Relaxed structures: Pm-3n V3Ge(100) on Pm-3n V3Sb(100)

1 cell of V3Ge(100) on 1 of V3Sb(100), with [010] along [010]; the film is strained by +3.6% and +3.6% in the plane and −2.5% along its normal. The learned potential PET-MAD placed the film on the substrate, for up to three pairs of terminations. DFT then relaxed up to 6 Å on each side of the interface, with the rest of the substrate held and the rest of the film rigid, and the same atoms of each slab alone.

The interface (5 Ge, 5 Sb and 30 V atoms), relaxed in r2SCAN+rVV10:
40
Lattice="4.8986 0 0 0 4.8986 0 0 0 35.84" pbc="T T F"
Sb 2.443 2.44 6.701
V 1.181 4.887 7.096
V 3.708 4.89 7.099
V 4.894 2.45 8.051
V 2.447 1.234 9.29
V 2.446 3.661 9.284
Sb 4.897 4.897 9.43
V 4.898 2.447 10.557
V 1.225 0 11.789
V 3.674 0 11.789
Sb 2.449 2.449 11.789
V 0 2.448 12.999
V 2.449 1.226 14.22
V 2.449 3.67 14.22
Sb 0 4.897 14.242
V 4.898 2.448 15.456
Sb 2.449 2.448 16.652
V 1.21 4.897 16.701
V 3.687 4.897 16.701
V 0 2.447 17.882
Ge 4.897 4.897 19.026
V 2.448 1.172 19.072
V 2.448 3.723 19.072
V 4.898 2.447 20.219
Ge 2.449 2.448 21.346
V 1.263 4.897 21.345
V 3.635 4.897 21.347
V 0 2.447 22.53
V 2.449 1.187 23.635
V 2.449 3.705 23.637
Ge 0 4.896 23.66
V 4.897 2.447 24.79
Ge 2.449 2.444 25.869
V 1.269 4.893 25.962
V 3.631 4.893 25.964
V 0.004 2.448 27.195
V 2.452 1.217 28.115
V 2.453 3.678 28.114
Ge 0.003 4.895 28.372
V 0.003 2.444 29.209

The strained slab of Pm-3n V3Ge(100) alone (5 Ge and 15 V atoms), relaxed in r2SCAN+rVV10:
20
Lattice="4.8986 0 0 0 4.8986 0 0 0 24" pbc="T T F"
Ge 4.896 4.892 6.803
V 2.443 0.98 7.051
V 2.451 3.907 7.051
V 4.896 2.442 7.925
Ge 2.447 2.444 9.214
V 1.206 4.893 9.2
V 3.688 4.894 9.201
V 4.896 2.443 10.315
V 2.447 1.193 11.493
V 2.447 3.693 11.493
Ge 4.896 4.893 11.517
V 4.896 2.445 12.65
Ge 2.448 2.442 13.73
V 1.268 4.891 13.822
V 3.629 4.89 13.825
V 0.003 2.446 15.055
V 2.45 1.214 15.975
V 2.452 3.676 15.974
Ge 0.001 4.893 16.232
V 0.002 2.442 17.07

The interface (5 Ge, 5 Sb and 30 V atoms), relaxed in r2SCAN+rVV10:
40
Lattice="4.8986 0 0 0 4.8986 0 0 0 35.84" pbc="T T F"
V 4.87 2.449 6.769
Sb 4.898 4.898 7.694
V 2.447 3.545 7.848
V 2.448 1.35 7.857
V 0.002 2.45 8.97
V 1.22 0 10.233
V 3.683 0.002 10.231
Sb 2.452 2.45 10.304
V 0.003 2.45 11.493
Sb 0 0 12.694
V 2.449 1.225 12.694
V 2.449 3.674 12.694
V 0.001 2.449 13.895
V 1.22 0 15.127
V 3.679 0.001 15.127
Sb 2.45 2.45 15.145
V 0 2.45 16.364
Sb 0 0.001 17.56
V 2.45 1.237 17.606
V 2.45 3.663 17.606
V 0.001 2.45 18.798
Ge 2.449 2.451 19.925
V 1.271 0.001 19.976
V 3.627 0.001 19.976
V 0 2.45 21.122
V 2.449 1.181 22.242
V 2.449 3.716 22.246
Ge 0 4.898 22.255
V 0 2.447 23.4
Ge 2.45 2.449 24.553
V 1.255 4.896 24.553
V 3.643 4.897 24.552
V 0.002 2.444 25.714
Ge 4.897 4.893 26.774
V 2.449 1.188 26.854
V 2.449 3.7 26.862
V 0.004 2.444 28.14
V 1.1 4.886 29.046
V 3.804 4.886 29.048
Ge 2.454 2.439 29.135

The strained slab of Pm-3n V3Ge(100) alone (5 Ge and 15 V atoms), relaxed in r2SCAN+rVV10:
20
Lattice="4.8986 0 0 0 4.8986 0 0 0 24" pbc="T T F"
V 0 2.451 6.875
Ge 2.449 2.449 7.785
V 1.216 0 7.997
V 3.682 4.898 7.996
V 4.898 2.448 8.935
V 2.449 1.177 10.154
V 2.449 3.716 10.157
Ge 0 4.895 10.252
V 0 2.445 11.366
Ge 2.449 2.448 12.49
V 1.254 4.895 12.49
V 3.642 4.896 12.489
V 0.001 2.443 13.651
Ge 4.897 4.892 14.711
V 2.449 1.187 14.791
V 2.448 3.7 14.8
V 0.004 2.443 16.077
V 1.1 4.885 16.983
V 3.804 4.885 16.985
Ge 2.453 2.438 17.072

The interface (5 Ge, 5 Sb and 30 V atoms), relaxed in r2SCAN+rVV10:
40
Lattice="4.8986 0 0 0 4.8986 0 0 0 35.84" pbc="T T F"
Sb 2.443 2.44 6.859
V 1.181 4.887 7.254
V 3.708 4.89 7.257
V 4.894 2.45 8.209
V 2.447 1.234 9.448
V 2.446 3.661 9.442
Sb 4.897 4.897 9.588
V 4.898 2.447 10.715
V 1.225 0 11.946
V 3.674 0 11.946
Sb 2.449 2.449 11.946
V 4.881 2.47 13.163
Sb 0.064 0.005 14.395
V 2.484 1.243 14.388
V 2.482 3.667 14.383
V 4.833 2.457 15.639
V 3.563 4.889 16.661
Sb 2.365 2.465 16.881
V 1.098 0.016 17.116
V 4.819 2.862 17.988
V 3.619 0.847 18.815
V 2.429 3.743 19.684
Ge 1.155 1.295 19.847
V 0.028 3.783 20.107
V 3.597 1.304 21.043
V 1.118 0.041 22.195
V 1.115 2.536 22.223
Ge 3.516 3.735 22.219
V 3.609 1.262 23.341
Ge 1.128 1.269 24.512
V 2.321 3.716 24.511
V 4.832 3.715 24.512
V 3.579 1.264 25.673
Ge 3.576 3.712 26.733
V 1.127 0.008 26.813
V 1.127 2.52 26.821
V 3.582 1.264 28.099
V 2.483 3.705 29.007
V 4.678 3.705 29.005
Ge 1.132 1.258 29.094
